Relaxed structures: Fm-3m TiN(100) on Fm-3m CaO(100)

5 cells of TiN(100) on 4 of CaO(100), with [031] along [011]; the film is strained by +1.3% and +1.3% in the plane and −0.3% along its normal. The learned potential PET-MAD placed the film on the substrate, for up to three pairs of terminations. DFT then relaxed up to 6 Å on each side of the interface, with the rest of the substrate held and the rest of the film rigid, and the same atoms of each slab alone.

The interface (32 Ca, 30 N, 32 O and 30 Ti atoms), relaxed in r2SCAN+rVV10:
124
Lattice="6.7783 0 0 0 6.7783 0 0 0 43.2" pbc="T T F"
Ca 1.696 1.692 6.567
Ca 5.085 1.692 6.567
O -0.001 3.386 6.598
O 3.389 3.386 6.598
Ca 1.696 5.081 6.567
Ca 5.085 5.081 6.567
O -0.001 6.775 6.598
O 3.389 6.775 6.598
O 1.694 1.694 8.943
O 5.083 1.694 8.943
Ca 0.001 3.388 8.933
Ca 3.39 3.388 8.933
O 1.694 5.084 8.943
O 5.083 5.084 8.943
Ca 0.001 6.777 8.933
Ca 3.39 6.777 8.933
O 0 0 11.325
O 3.389 0 11.325
Ca 1.695 1.695 11.325
Ca 5.084 1.695 11.325
O 0 3.389 11.325
O 3.389 3.389 11.325
Ca 1.695 5.084 11.325
Ca 5.084 5.084 11.325
Ca 0 0 13.722
Ca 3.389 0 13.722
O 1.695 1.695 13.722
O 5.084 1.695 13.722
Ca 0 3.389 13.722
Ca 3.389 3.389 13.722
O 1.695 5.084 13.722
O 5.084 5.084 13.722
O 0 0 16.118
O 3.389 0 16.118
Ca 1.695 1.695 16.118
Ca 5.084 1.695 16.118
O 0 3.389 16.118
O 3.389 3.389 16.118
Ca 1.695 5.084 16.118
Ca 5.084 5.084 16.118
Ca 0 0 18.515
Ca 3.389 0 18.515
O 1.695 1.695 18.515
O 5.084 1.695 18.515
Ca 0 3.389 18.515
Ca 3.389 3.389 18.515
O 1.695 5.084 18.515
O 5.084 5.084 18.515
O 0.035 0.019 20.919
O 3.371 0.032 20.917
Ca 1.697 1.693 20.862
Ca 5.083 1.695 20.908
O 0.021 3.354 20.918
O 3.357 3.369 20.916
Ca 1.697 5.081 20.908
Ca 5.083 5.083 20.9
O 5.085 5.089 23.141
O 5.077 1.708 23.188
O 1.692 5.07 23.187
Ca 3.486 0.061 23.324
Ca 6.69 3.326 23.316
Ca 3.331 3.476 23.325
Ca 0.067 6.681 23.315
O 1.701 1.672 23.759
Ti 1.711 1.65 25.875
N 3.755 0.916 26.012
N 6.472 2.351 26.018
N 2.441 3.669 26.012
N 1.006 6.387 26.019
N 5.116 5.021 26.113
Ti 5.749 0.279 26.25
Ti 4.483 2.972 26.239
Ti 0.38 4.396 26.246
Ti 3.072 5.662 26.243
N 1.724 1.637 28.11
N 5.78 0.282 28.191
Ti 3.704 0.973 28.189
Ti 6.522 2.299 28.19
N 4.449 2.985 28.187
Ti 2.39 3.616 28.188
N 0.374 4.359 28.19
Ti 5.111 5.02 28.222
N 3.076 5.69 28.188
Ti 1.064 6.434 28.191
Ti 5.792 0.281 30.259
N 3.754 0.958 30.298
Ti 1.725 1.635 30.274
N 6.474 2.311 30.299
Ti 4.436 2.987 30.256
N 2.401 3.664 30.298
Ti 0.372 4.346 30.258
N 5.114 5.023 30.316
Ti 3.078 5.702 30.257
N 1.049 6.384 30.299
N 5.794 0.279 32.369
Ti 3.757 0.957 32.397
N 1.727 1.634 32.369
Ti 6.469 2.312 32.397
N 4.438 2.99 32.369
Ti 2.402 3.668 32.397
N 0.371 4.346 32.369
Ti 5.113 5.024 32.397
N 3.082 5.701 32.369
Ti 1.046 6.379 32.397
Ti 5.792 0.277 34.469
N 3.76 0.955 34.489
Ti 1.725 1.633 34.469
N 6.471 2.311 34.489
Ti 4.436 2.988 34.469
N 2.404 3.667 34.489
Ti 0.369 4.344 34.469
N 5.115 5.022 34.489
Ti 3.08 5.7 34.469
N 1.048 6.378 34.489
Ti 3.76 0.954 36.457
Ti 6.471 2.31 36.457
Ti 2.405 3.666 36.457
Ti 5.116 5.021 36.457
Ti 1.049 6.377 36.457
N 5.795 0.279 36.626
N 1.728 1.635 36.626
N 4.439 2.99 36.626
N 0.372 4.346 36.626
N 3.084 5.702 36.626

The strained slab of Fm-3m TiN(100) alone (30 N and 30 Ti atoms), relaxed in r2SCAN+rVV10:
60
Lattice="6.7783 0 0 0 6.7783 0 0 0 24" pbc="T T F"
N 3.763 0.953 6.711
N 6.474 2.308 6.711
N 2.407 3.664 6.711
N 5.119 5.019 6.711
N 1.052 6.375 6.711
Ti 5.796 0.275 6.874
Ti 1.729 1.63 6.875
Ti 4.441 2.986 6.874
Ti 0.374 4.341 6.874
Ti 3.085 5.697 6.874
N 5.796 0.275 8.838
N 1.729 1.631 8.839
N 4.441 2.986 8.838
N 0.374 4.342 8.838
N 3.085 5.697 8.838
Ti 3.763 0.953 8.872
Ti 6.474 2.308 8.872
Ti 2.407 3.664 8.872
Ti 5.119 5.02 8.872
Ti 1.052 6.375 8.872
Ti 5.797 0.275 10.926
Ti 1.73 1.631 10.926
Ti 4.441 2.986 10.926
Ti 0.374 4.342 10.926
Ti 3.085 5.697 10.926
N 3.763 0.953 10.975
N 6.475 2.308 10.975
N 2.408 3.664 10.975
N 5.119 5.02 10.975
N 1.052 6.376 10.975
N 5.798 0.275 13.039
N 1.731 1.631 13.039
N 4.443 2.987 13.039
N 0.376 4.342 13.039
N 3.087 5.698 13.039
Ti 3.762 0.953 13.067
Ti 6.473 2.309 13.067
Ti 2.406 3.665 13.067
Ti 5.118 5.02 13.067
Ti 1.051 6.376 13.067
Ti 5.796 0.274 15.139
Ti 1.729 1.629 15.139
Ti 4.441 2.985 15.139
Ti 0.374 4.341 15.139
Ti 3.085 5.696 15.139
N 3.764 0.952 15.159
N 6.476 2.308 15.159
N 2.409 3.663 15.159
N 5.12 5.019 15.159
N 1.053 6.375 15.159
Ti 3.765 0.951 17.127
Ti 6.476 2.307 17.127
Ti 2.409 3.662 17.127
Ti 5.12 5.018 17.127
Ti 1.054 6.374 17.127
N 5.8 0.276 17.296
N 1.733 1.631 17.296
N 4.444 2.987 17.296
N 0.377 4.343 17.296
N 3.088 5.698 17.296
